Relaxed structures from a DFT study of an O vacancy near the interface of Al2O3 on GaN(0001)

They can include metastable forms and reference structures, such as a clean host or a free molecule. Learned potentials proposed many of the starting structures, and made any amorphous part.

A periodic cell (Al52Ga75H4N75O78, charge +1, net moment 1 μB), relaxed in r2SCAN:
284
Lattice="11.4785 0 0 -0.4415 11.47 0 -0.3313 -0.3754 23.6772" pbc="T T T"
N 7.852 5.498 0.041
N 0.793 10.088 0.035
N 8.739 2.455 0.119
N 2.526 4.009 0.094
N 10.949 4.79 0.109
N 6.536 0.175 0.233
N 0.337 1.688 0.19
N 4.745 6.266 0.153
N 6.956 8.556 0.154
N 3.898 9.366 0.188
N 1.682 7.067 0.255
N 10.037 7.836 0.319
N 9.148 10.887 0.304
Ga 5.156 1.482 0.681
Ga 2.158 2.196 0.708
Ga 7.354 3.736 0.679
Ga 10.479 3.014 0.763
Ga 4.311 4.475 0.756
Ga 1.216 5.248 0.799
Ga 9.576 6 0.804
Ga 6.547 6.753 0.772
Ga 3.48 7.573 0.819
Ga 0.342 8.36 0.84
Ga 5.663 9.832 0.827
Ga 2.541 10.627 0.752
Ga 10.966 11.34 0.798
Ga 8.295 0.734 0.861
Ga 8.675 9.084 0.903
N 5.19 1.449 2.668
N 2.122 2.209 2.675
N 10.512 2.98 2.717
N 7.399 3.736 2.675
N 4.315 4.5 2.714
N 1.235 5.273 2.741
N 6.533 6.795 2.731
N 2.548 10.63 2.714
N 10.963 11.382 2.74
N 8.29 0.698 2.784
N 9.618 6.02 2.753
N 3.446 7.57 2.755
N 0.363 8.341 2.774
N 8.726 9.098 2.82
N 5.651 9.863 2.762
Ga 3.438 0.944 3.349
Ga 5.643 3.223 3.334
Ga 6.511 0.19 3.371
Ga 0.365 1.706 3.355
Ga 8.736 2.493 3.36
Ga 2.556 3.986 3.357
Ga 10.952 4.757 3.381
Ga 7.846 5.508 3.355
Ga 4.767 6.281 3.362
Ga 1.683 7.053 3.392
Ga 10.068 7.81 3.387
Ga 6.956 8.576 3.405
Ga 3.875 9.364 3.376
Ga 0.805 10.123 3.406
Ga 9.189 10.894 3.394
N 6.527 0.186 5.322
N 3.437 0.947 5.312
N 0.371 1.706 5.315
N 8.757 2.479 5.315
N 5.65 3.233 5.297
N 2.558 3.997 5.317
N 10.965 4.762 5.335
N 7.862 5.529 5.307
N 4.769 6.3 5.317
N 1.685 7.056 5.34
N 10.082 7.822 5.339
N 6.975 8.599 5.347
N 3.879 9.366 5.33
N 9.205 10.896 5.341
N 0.805 10.122 5.351
Ga 8.302 0.689 5.944
Ga 7.421 3.745 5.926
Ga 4.326 4.513 5.935
Ga 9.63 6.035 5.947
Ga 6.541 6.806 5.941
Ga -0.068 -0.068 5.986
Ga 5.199 1.455 5.951
Ga 2.125 2.221 5.976
Ga 10.528 2.973 5.955
Ga 1.25 5.277 5.98
Ga 3.447 7.579 5.962
Ga 0.37 8.335 5.979
Ga 8.758 9.106 5.953
Ga 5.643 9.874 5.968
Ga 2.566 10.641 5.986
N -0.045 -0.069 7.949
N 8.31 0.677 7.897
N 5.194 1.455 7.903
N 2.13 2.238 7.947
N 10.546 2.966 7.914
N 7.436 3.745 7.873
N 4.33 4.53 7.889
N 9.64 6.039 7.901
N 6.558 6.825 7.887
N 3.449 7.588 7.918
N 0.388 8.34 7.935
N 8.78 9.115 7.902
N 5.645 9.877 7.923
N 2.568 10.647 7.945
N 1.256 5.29 7.953
Ga 6.535 0.2 8.539
Ga 8.764 2.461 8.492
Ga 5.659 3.244 8.479
Ga 10.955 4.76 8.533
Ga 7.863 5.534 8.497
Ga 4.791 6.321 8.504
Ga 10.095 7.828 8.527
Ga 7.007 8.62 8.508
Ga 3.437 0.956 8.596
Ga 0.384 1.703 8.607
Ga 2.587 4.018 8.577
Ga 1.705 7.078 8.594
Ga 3.879 9.365 8.58
Ga 0.822 10.111 8.606
Ga 9.218 10.898 8.552
N 8.774 2.454 10.427
N 5.672 3.257 10.405
N 4.822 6.342 10.436
N 6.521 0.222 10.492
N 10.941 4.752 10.497
N 7.849 5.526 10.459
N 10.109 7.813 10.469
N 7.038 8.652 10.451
N 3.868 9.364 10.546
N 9.254 10.913 10.505
N 3.403 0.97 10.569
N 0.394 1.704 10.613
N 2.614 4.053 10.575
N 1.723 7.081 10.591
N 0.836 10.081 10.582
Ga 7.443 3.719 10.978
Ga 9.593 6.04 11.047
Ga 5.675 9.892 11.048
Ga 8.311 0.682 11.139
Ga 5.191 1.508 11.118
Ga 10.491 2.959 11.088
Ga 4.433 4.569 11.057
Ga 1.233 5.3 11.108
Ga 6.573 6.855 11.058
Ga 8.814 9.137 11.077
Ga -0.032 -0.107 11.225
Ga 2.146 2.29 11.248
Ga 3.517 7.561 11.197
Ga 0.361 8.309 11.216
Ga 2.571 10.651 11.242
H 8.364 0.676 12.674
O 7.434 3.375 12.828
O 4.965 1.86 12.897
O 4.921 4.671 12.891
O 0.806 5.333 12.937
O 9.414 6.254 12.92
O 6.762 7.232 12.858
O 9.111 9.072 12.941
O 5.44 9.809 12.876
O 10.375 2.988 13.035
O 3.943 7.271 13.001
O 1.808 2.723 13.109
O 0.105 8.103 13.146
O -0.175 10.986 13.06
O 2.645 10.877 13.159
Al 5.782 3.233 13.562
Al 8.324 7.647 13.633
Al -0.418 6.493 13.716
Al 8.773 2.831 13.843
Al 0.372 3.765 13.77
Al 5.401 8.18 13.83
Al 10.679 9.531 13.924
Al 4.281 10.694 13.899
Al 4.157 5.79 14.07
Al 1.651 -0.087 14.331
O 8.58 1.281 14.737
Al 2.678 2.706 14.671
O 10.842 5.006 14.795
O 7.082 8.512 14.862
O 5.431 0.369 15.014
O 3.844 4.035 15.043
O 4.359 9.27 14.975
O 5.243 6.722 15.094
O 9.649 7.299 15.071
O 0.354 0.957 15.16
O 6.378 2.927 15.22
O 0.76 9.87 15.227
O 9.507 10.248 15.216
O 2.921 1.043 15.26
O 8.719 3.832 15.257
Al 10.104 0.533 15.384
Al 9.182 5.501 15.391
Al 6.934 1.1 15.544
O 1.16 3.406 15.463
Al 8.018 9.604 15.932
O 7.516 5.809 16.005
Al 6.577 7.295 16.21
Al 2.532 6.53 16.342
Al 7.258 4.033 16.424
O 0.841 6.385 16.365
Al 4.426 0.889 16.471
Al 0.085 4.845 16.454
O 7.228 11.032 16.518
Al 0.539 1.966 16.712
Al 4.101 9.156 16.673
Al 4.257 4.072 16.789
O 2.575 8.247 16.785
Al 1.026 9.212 16.833
O 10.255 1.411 16.886
O 9.906 5.696 17.065
Al 9.719 7.501 17.082
O 8.093 8.241 17.067
O 6.135 1.41 17.174
O 3.792 2.44 17.271
O 5.358 8.045 17.368
O 10.856 8.817 17.396
O 3.926 10.774 17.413
O 5.83 4.458 17.486
O 3.16 5.302 17.478
O -0.056 3.516 17.607
O 8.441 3.761 17.836
Al 7.124 0.319 18.046
O 1.485 1.371 18.106
Al 9.507 2.418 18.094
O 1.554 9.875 18.466
Al 9.06 5.281 18.739
O 8.451 1.126 18.78
Al 3.317 2.342 18.997
O 9.715 7.195 18.989
Al 5.055 7.667 19.089
Al 10.277 9.293 19.073
Al 1.516 -0.017 19.216
O 5.874 10.749 19.213
Al 5.856 4.632 19.32
O 8.673 10.078 19.333
Al 4.054 10.649 19.344
O -0.649 11.007 19.264
O 2.113 3.674 19.354
Al 2.86 5.348 19.38
O 1.581 6.649 19.39
O 3.714 8.802 19.373
Al 0.28 3.434 19.452
O 4.604 6.012 19.47
O 3.381 0.615 19.582
O 10.526 2.152 19.55
O 10.656 4.913 19.6
Al 1.904 8.452 19.63
Al 9.833 0.451 19.698
O 4.795 3.233 19.721
O 7.526 5.207 19.734
Al -0.231 6.661 19.87
O 6.494 8.079 19.941
Al 7.099 9.675 19.87
O 0.086 8.519 20.084
O 1.559 -0.283 21.128
O 0.529 3.58 21.343
O 2.989 5.156 21.305
O 3.946 10.612 21.302
O 9.302 0.602 21.424
O 6.72 2.06 21.362
O 5.786 4.765 21.507
O 2.025 8.637 21.451
O 3.379 2.275 21.568
Al 5.227 2.906 21.593
O 8.939 3.844 21.597
O 10.788 6.347 21.604
O 7.224 9.758 21.635
Al 3.143 0.451 21.69
Al 7.596 5.13 21.678
O 8.017 6.923 21.738
O 4.813 7.65 21.733
O 10.01 9.264 21.764
Al 0.456 9.585 21.768
Al 8.338 2.118 21.911
Al 2.224 3.639 21.891
Al 10.592 4.521 21.888
Al 6.621 8.067 21.898
Al 4.45 5.9 21.965
Al 3.643 9.002 22.016
Al 9.615 7.536 22.179
Al 8.744 10.466 22.171
H -0.01 1.296 22.846
H 6.245 -0.223 22.889
H 1.344 6.719 22.913
N 3.088 0.507 23.656
N 5.255 2.865 23.653

A periodic cell (Al52Ga75H4N75O78, charge +1, net moment 1 μB), relaxed in r2SCAN:
284
Lattice="11.4785 0 0 -0.4415 11.47 0 -0.3313 -0.3754 23.6772" pbc="T T T"
N 7.854 5.505 0.038
N 0.791 10.1 0.043
N 8.737 2.463 0.117
N 2.523 4.029 0.078
N 10.95 4.798 0.112
N 6.951 8.562 0.149
N 6.531 0.179 0.235
N 0.331 1.699 0.196
N 4.737 6.278 0.166
N 3.887 9.371 0.181
N 1.673 7.075 0.26
N 10.035 7.842 0.306
N 9.148 10.898 0.297
Ga 5.153 1.495 0.673
Ga 2.151 2.216 0.703
Ga 7.352 3.747 0.681
Ga 2.538 10.641 0.749
Ga 10.472 3.023 0.771
Ga 4.308 4.482 0.758
Ga 1.214 5.256 0.807
Ga 9.57 6.008 0.807
Ga 6.546 6.756 0.774
Ga 3.469 7.581 0.828
Ga 0.333 8.369 0.845
Ga 5.654 9.833 0.825
Ga 10.962 11.348 0.809
Ga 8.291 0.74 0.861
Ga 8.671 9.091 0.896
N 5.178 1.447 2.666
N 2.105 2.211 2.676
N 10.497 2.98 2.724
N 7.389 3.734 2.682
N 4.3 4.497 2.721
N 6.522 6.789 2.738
N 2.534 10.626 2.714
N 10.947 11.379 2.75
N 8.28 0.695 2.788
N 1.219 5.269 2.751
N 9.604 6.017 2.761
N 3.429 7.566 2.766
N 0.344 8.334 2.781
N 8.712 9.091 2.818
N 5.638 9.855 2.765
Ga 3.423 0.942 3.343
Ga 5.633 3.22 3.337
Ga 6.498 0.185 3.369
Ga 0.346 1.704 3.363
Ga 8.722 2.49 3.373
Ga 2.541 3.984 3.368
Ga 10.935 4.754 3.397
Ga 7.833 5.503 3.372
Ga 4.756 6.277 3.371
Ga 1.665 7.048 3.405
Ga 10.049 7.804 3.403
Ga 6.945 8.568 3.415
Ga 3.861 9.36 3.381
Ga 0.788 10.115 3.41
Ga 9.172 10.883 3.405
N 6.51 0.171 5.323
N 3.412 0.931 5.306
N 0.337 1.69 5.325
N 8.737 2.468 5.332
N 5.634 3.222 5.302
N 2.533 3.984 5.331
N 7.841 5.514 5.332
N 4.752 6.285 5.331
N 3.859 9.349 5.337
N 10.938 4.748 5.355
N 1.657 7.039 5.357
N 10.052 7.8 5.359
N 6.955 8.575 5.362
N 0.775 10.098 5.356
N 9.177 10.867 5.355
Ga 5.176 1.44 5.939
Ga 4.306 4.495 5.941
Ga 11.381 -0.09 5.993
Ga 8.285 0.676 5.952
Ga 2.094 2.199 5.974
Ga 10.504 2.963 5.99
Ga 7.399 3.73 5.954
Ga 1.218 5.259 6.003
Ga 9.606 6.015 5.986
Ga 6.52 6.787 5.975
Ga 3.424 7.56 5.968
Ga 0.335 8.313 6.001
Ga 8.731 9.08 5.991
Ga 5.627 9.857 5.968
Ga 2.535 10.623 5.977
N 8.295 0.658 7.903
N 5.165 1.433 7.887
N 2.085 2.195 7.938
N 7.406 3.721 7.908
N 4.304 4.5 7.898
N 9.605 6.003 7.947
N 6.527 6.793 7.937
N 3.419 7.561 7.928
N 5.627 9.857 7.926
N 2.519 10.615 7.931
N -0.088 -0.11 7.952
N 10.517 2.952 7.959
N 1.215 5.258 7.983
N 0.334 8.296 7.961
N 8.739 9.067 7.954
Ga 6.517 0.191 8.52
Ga 8.735 2.437 8.536
Ga 5.629 3.21 8.497
Ga 4.749 6.286 8.521
Ga 3.85 9.355 8.547
Ga 3.409 0.923 8.566
Ga 0.341 1.654 8.624
Ga 2.554 3.969 8.558
Ga 10.917 4.743 8.617
Ga 7.84 5.5 8.567
Ga 1.67 7.05 8.606
Ga 10.054 7.774 8.608
Ga 6.958 8.593 8.557
Ga 0.773 10.069 8.615
Ga 9.18 10.862 8.575
N 5.626 3.206 10.432
N 6.508 0.235 10.456
N 3.387 0.921 10.522
N 8.741 2.431 10.474
N 2.587 3.962 10.53
N 7.813 5.489 10.539
N 4.756 6.3 10.478
N 6.943 8.625 10.54
N 3.836 9.378 10.498
N 9.193 10.854 10.522
N 0.337 1.611 10.624
N 10.912 4.741 10.617
N 1.706 7.042 10.605
N 10.049 7.738 10.569
N 0.773 10.004 10.582
Ga 4.369 4.501 11.05
Ga 5.154 1.459 11.106
Ga 10.473 2.908 11.129
Ga 7.384 3.671 11.067
Ga 1.262 5.237 11.103
Ga 6.518 6.814 11.068
Ga 3.485 7.607 11.138
Ga 8.751 9.089 11.116
Ga 5.6 9.956 11.053
Ga 8.28 0.652 11.177
Ga 2.103 2.195 11.204
Ga 2.501 10.616 11.187
Ga 9.537 5.997 11.298
Ga 0.32 8.226 11.285
Ga -0.543 11.254 11.281
H 8.315 0.563 12.709
O 7.307 3.215 12.872
O 4.96 4.645 12.877
O 5.257 10.283 12.86
O 4.855 1.666 12.959
O 1.813 2.482 13.05
O 1.302 5.12 12.955
O 6.464 7.052 12.988
O 4.025 7.64 12.967
O 8.915 8.912 12.957
O 2.459 10.917 13.046
O 10.393 2.968 13.056
O 8.98 6.083 13.132
O -0.36 10.692 13.091
O 0.15 7.849 13.19
Al 4.923 6.231 13.606
Al 0.482 3.659 13.731
Al 8.074 7.564 13.724
Al 5.611 3.133 13.763
Al 5.131 8.847 13.848
Al 4.488 -0.078 13.88
Al 8.745 2.869 13.873
Al 0.861 6.449 14.091
Al 10.48 9.17 14.056
Al 1.061 11.114 14.244
Al 2.742 2.445 14.576
O -0.388 5.103 14.632
O 8.665 1.321 14.772
O 6.778 8.63 14.845
Al 9.378 5.69 14.901
O 4.127 3.483 14.957
O 4.132 9.661 15.015
O 5.591 0.539 15.112
O 3.123 0.785 15.142
O 9.567 7.617 15.065
O 0.443 0.797 15.178
O 8.898 4.013 15.161
O 0.683 9.635 15.197
O 9.403 10.239 15.235
O 6.629 2.98 15.266
O 4.824 6.644 15.339
Al 10.161 0.501 15.37
O 1.285 3.231 15.368
Al 7.075 1.21 15.675
O 7.497 5.99 15.656
O 1.153 6.374 15.948
Al 7.892 9.654 15.923
Al 2.96 6.581 16.086
Al 6.437 7.334 16.201
Al 7.442 4.239 16.285
Al 0.09 4.988 16.393
Al 4.558 0.92 16.559
O 7.249 11.101 16.611
Al 0.612 1.998 16.659
Al 4.369 3.983 16.668
Al 4.044 9.306 16.702
O 10.326 1.5 16.818
O 10.002 5.832 16.846
O 2.636 8.225 16.79
Al 1.031 9.104 16.82
Al 9.595 7.569 16.983
O 7.941 8.264 17.032
O 6.203 1.504 17.295
O 3.829 2.414 17.301
O 3.243 5.256 17.287
O 5.934 4.544 17.367
O 5.304 8.167 17.36
O 10.839 8.777 17.39
O 0.068 3.621 17.511
O 3.984 10.858 17.535
O 8.549 3.884 17.738
Al 9.566 2.495 18.031
Al 7.164 0.386 18.143
O 1.526 1.392 18.074
O 1.543 9.864 18.42
Al 9.089 5.352 18.704
O 8.525 1.221 18.775
O 9.641 7.157 18.924
Al 3.354 2.373 19.009
Al 10.308 9.36 19.025
Al 5.04 7.724 19.075
Al 1.555 0.001 19.172
Al 5.888 4.665 19.201
Al 2.895 5.383 19.249
O -0.619 11.057 19.227
O 2.161 3.721 19.304
O 1.584 6.669 19.291
O 8.702 10.111 19.303
O 5.927 10.804 19.302
Al 0.338 3.512 19.38
O 4.621 6.04 19.351
O 3.714 8.854 19.423
Al 4.107 10.697 19.423
O 10.603 2.223 19.478
O 10.693 4.956 19.498
O 3.383 0.641 19.624
Al 1.901 8.465 19.608
Al 9.896 0.538 19.684
O 4.844 3.28 19.683
O 7.541 5.2 19.703
Al -0.253 6.685 19.811
O 6.492 8.096 19.925
Al 7.146 9.673 19.862
O 0.063 8.515 20.035
O 1.56 -0.278 21.115
O 0.553 3.648 21.298
O 3.01 5.206 21.258
O 3.95 10.638 21.341
O 9.341 0.637 21.408
O 6.733 2.092 21.354
O 2.002 8.639 21.436
O 3.394 2.327 21.541
O 5.788 4.807 21.52
Al 5.247 2.96 21.568
O 8.96 3.862 21.582
Al 7.597 5.141 21.65
O 10.773 6.352 21.556
O 7.269 9.752 21.627
Al 3.136 0.489 21.681
O 8.017 6.932 21.723
O 4.812 7.662 21.721
O 10.035 9.28 21.762
Al 0.457 9.605 21.776
Al 8.348 2.143 21.909
Al 2.241 3.699 21.866
Al 10.608 4.535 21.897
Al 6.622 8.076 21.892
Al 4.448 5.918 21.98
Al 3.627 9.007 22.004
Al 9.617 7.546 22.163
Al 8.772 10.491 22.159
H 6.238 -0.222 22.891
H -0.022 1.301 22.852
H 1.338 6.727 22.917
N 3.08 0.53 23.649
N 5.256 2.879 23.651

A periodic cell (Al52Ga75H4N75O78, charge +2), relaxed in r2SCAN:
284
Lattice="11.4785 0 0 -0.4415 11.47 0 -0.3313 -0.3754 23.6772" pbc="T T T"
N 7.852 5.507 0.036
N 0.789 10.104 0.026
N 8.738 2.47 0.125
N 5.617 3.247 0.123
N 2.533 4.023 0.087
N 10.948 4.808 0.126
N 4.739 6.274 0.142
N 6.955 8.568 0.138
N 6.534 0.185 0.247
N 0.341 1.702 0.195
N 1.678 7.075 0.247
N 3.889 9.381 0.158
N 10.034 7.848 0.295
N 9.147 10.908 0.302
Ga 5.154 1.465 0.747
Ga 2.159 2.209 0.723
Ga 2.538 10.642 0.744
Ga 10.482 3.023 0.776
Ga 7.4 3.763 0.755
Ga 4.3 4.502 0.802
Ga 1.218 5.259 0.812
Ga 9.571 6.021 0.814
Ga 6.551 6.764 0.771
Ga 3.475 7.588 0.813
Ga 0.337 8.37 0.836
Ga 5.657 9.833 0.822
Ga 10.964 11.352 0.808
Ga 8.296 0.746 0.878
Ga 8.674 9.097 0.897
N 5.191 1.439 2.705
N 2.126 2.209 2.685
N 10.516 2.978 2.725
N 7.416 3.737 2.721
N 4.314 4.5 2.742
N 1.237 5.268 2.749
N 6.536 6.789 2.73
N 3.445 7.567 2.749
N 2.548 10.627 2.705
N 10.966 11.379 2.745
N 8.296 0.697 2.798
N 9.621 6.021 2.758
N 0.362 8.335 2.768
N 8.728 9.092 2.814
N 5.651 9.854 2.757
Ga 6.519 0.175 3.386
Ga 3.433 0.933 3.367
Ga 0.366 1.702 3.369
Ga 8.751 2.485 3.395
Ga 5.65 3.22 3.358
Ga 2.553 3.983 3.382
Ga 10.953 4.755 3.397
Ga 7.854 5.515 3.383
Ga 4.771 6.285 3.376
Ga 1.682 7.049 3.401
Ga 10.07 7.807 3.399
Ga 6.961 8.57 3.41
Ga 3.875 9.359 3.377
Ga 0.807 10.113 3.41
Ga 9.193 10.883 3.404
N 6.536 0.161 5.329
N 3.438 0.923 5.321
N 0.372 1.688 5.327
N 8.772 2.461 5.344
N 5.66 3.215 5.314
N 2.558 3.979 5.337
N 7.873 5.516 5.33
N 4.775 6.284 5.326
N 10.085 7.798 5.349
N 3.881 9.345 5.329
N 9.211 10.867 5.348
N 10.968 4.745 5.35
N 1.683 7.035 5.35
N 6.983 8.577 5.352
N 0.808 10.096 5.354
Ga 7.433 3.73 5.947
Ga 4.331 4.493 5.943
Ga -0.062 -0.092 5.993
Ga 8.312 0.664 5.951
Ga 5.206 1.429 5.952
Ga 2.128 2.196 5.987
Ga 10.543 2.963 5.991
Ga 1.246 5.256 6.006
Ga 9.641 6.016 5.981
Ga 6.546 6.787 5.959
Ga 3.448 7.558 5.966
Ga 0.366 8.313 5.998
Ga 8.765 9.078 5.974
Ga 5.647 9.849 5.971
Ga 2.566 10.614 5.993
N 8.323 0.64 7.897
N 5.206 1.413 7.899
N 7.454 3.719 7.893
N 4.338 4.492 7.894
N 9.653 6.001 7.94
N 6.562 6.789 7.904
N 3.448 7.549 7.918
N 8.791 9.067 7.926
N 5.647 9.839 7.921
N 2.566 10.603 7.949
N -0.039 -0.106 7.951
N 2.137 2.194 7.951
N 10.571 2.952 7.96
N 1.253 5.251 7.986
N 0.377 8.298 7.957
Ga 6.549 0.157 8.535
Ga 8.782 2.42 8.492
Ga 5.673 3.202 8.466
Ga 7.878 5.511 8.534
Ga 4.79 6.285 8.503
Ga 7.007 8.586 8.515
Ga 3.449 0.912 8.584
Ga 0.397 1.654 8.626
Ga 2.595 3.97 8.574
Ga 10.96 4.745 8.622
Ga 1.704 7.044 8.603
Ga 10.097 7.775 8.592
Ga 3.882 9.323 8.577
Ga 0.817 10.069 8.619
Ga 9.227 10.86 8.555
N 8.804 2.401 10.422
N 5.7 3.193 10.391
N 4.803 6.287 10.44
N 6.543 0.165 10.485
N 7.856 5.504 10.498
N 7.028 8.611 10.453
N 3.865 9.301 10.54
N 9.256 10.864 10.498
N 3.428 0.907 10.55
N 0.413 1.625 10.632
N 2.637 3.975 10.563
N 10.956 4.745 10.65
N 1.718 7.031 10.594
N 10.103 7.741 10.557
N 0.826 10.013 10.591
Ga 7.476 3.678 10.94
Ga 4.454 4.496 11.015
Ga 8.326 0.632 11.146
Ga 5.214 1.44 11.085
Ga 10.521 2.896 11.082
Ga 1.307 5.251 11.133
Ga 6.544 6.822 11.062
Ga 8.804 9.1 11.068
Ga 5.665 9.848 11.057
Ga 2.173 2.209 11.245
Ga 3.5 7.503 11.189
Ga 2.562 10.592 11.213
Ga 9.552 6.016 11.275
Ga 0.364 8.242 11.264
Ga -0.488 11.275 11.269
H 8.397 0.594 12.683
O 7.522 3.28 12.771
O 5.045 4.582 12.84
O 6.514 7.32 12.842
O 5.033 1.757 12.884
O 9.036 9.01 12.92
O 5.307 9.822 12.87
O 10.462 2.948 13.02
O 1.362 5.241 13.046
O 3.774 7.164 13.042
O 1.868 2.603 13.111
O 8.941 6.173 13.105
O -0.272 10.795 13.088
O 2.564 10.868 13.109
O 0.209 7.95 13.216
Al 5.896 3.137 13.471
Al 8.084 7.712 13.619
Al 0.48 3.715 13.679
Al 8.86 2.845 13.821
Al 5.203 8.216 13.839
Al 4.196 10.779 13.872
Al 4.279 5.688 13.971
Al 10.54 9.289 14.033
Al 0.622 6.488 14.112
Al 1.558 -0.166 14.264
O 10.959 5.129 14.539
Al 2.698 2.677 14.712
O 8.584 1.343 14.754
Al 9.26 5.725 14.864
O 6.929 8.589 14.858
O 5.46 0.372 15.001
O 3.726 4.21 14.994
O 4.173 9.313 14.951
O 0.322 0.912 15.133
O 8.867 3.981 15.125
O 5.117 6.723 15.108
O 9.684 7.617 15.074
O 2.915 0.959 15.194
O 6.443 2.992 15.168
O 0.715 9.832 15.238
O 9.41 10.256 15.231
Al 10.073 0.514 15.369
O 1.104 3.357 15.406
Al 6.931 1.16 15.551
O 7.602 5.966 15.729
O 1.117 6.221 15.901
Al 7.908 9.648 15.933
Al 7.399 4.214 16.218
Al 6.507 7.312 16.165
Al -0.027 4.81 16.277
Al 4.408 0.862 16.395
O 7.197 11.114 16.54
Al 0.496 1.968 16.643
Al 4.3 4.167 16.709
Al 3.999 9.145 16.654
O 10.241 1.41 16.877
O 10.029 5.812 16.889
O 2.439 8.288 16.877
Al 0.963 9.375 16.879
O 3.716 2.502 16.992
Al 9.635 7.584 16.95
O 7.984 8.28 17.064
O 6.047 1.461 17.165
O 5.922 4.633 17.284
Al 2.124 6.617 17.262
O 5.28 8.067 17.339
O 10.829 8.851 17.416
O 3.871 10.782 17.391
O -0.076 3.547 17.531
O 3.173 5.271 17.579
O 8.48 3.872 17.699
Al 7.075 0.411 18.05
O 1.525 1.377 18.009
Al 9.503 2.494 18.031
O 1.518 9.985 18.497
Al 9.081 5.367 18.627
Al 3.116 2.297 18.682
O 8.403 1.249 18.764
O 1.429 6.819 18.948
O 9.621 7.209 18.91
Al 5.933 4.685 19.118
Al 5.055 7.733 19.079
Al 10.229 9.372 19.059
O 5.833 10.831 19.212
Al 1.482 0.062 19.253
O 4.52 3.542 19.275
O 2.029 3.591 19.337
O 8.634 10.172 19.307
Al 4.012 10.7 19.312
O -0.678 11.086 19.268
Al 0.23 3.519 19.429
Al 3.292 4.906 19.424
O 3.677 8.835 19.357
O 3.361 0.707 19.547
O 10.515 2.216 19.502
O 10.652 4.984 19.493
O 4.739 6.062 19.465
Al 1.853 8.536 19.588
Al 9.786 0.532 19.67
O 7.549 5.189 19.685
Al -0.32 6.727 19.773
O 6.485 8.164 19.928
Al 7.066 9.766 19.87
O 0.03 8.56 20.064
O 1.565 -0.223 21.135
O 3.021 5.152 21.238
O 0.522 3.656 21.334
O 3.908 10.64 21.264
O 9.277 0.651 21.406
O 6.694 2.118 21.355
O 1.991 8.638 21.404
O 5.759 4.704 21.53
O 10.765 6.375 21.536
O 3.525 2.362 21.602
O 8.947 3.87 21.589
Al 7.584 5.132 21.643
O 7.209 9.81 21.636
Al 3.177 0.518 21.685
O 7.991 6.933 21.708
O 4.804 7.668 21.712
O 9.985 9.298 21.752
Al 0.434 9.622 21.769
Al 8.327 2.157 21.919
Al 5.286 2.927 21.912
Al 2.231 3.652 21.885
Al 10.588 4.56 21.926
Al 6.614 8.105 21.88
Al 4.468 5.916 21.955
Al 3.617 9.018 21.981
Al 9.594 7.556 22.156
Al 8.734 10.511 22.17
H 6.24 -0.208 22.904
H -0.006 1.307 22.851
H 1.331 6.726 22.904
N 3.099 0.536 23.652
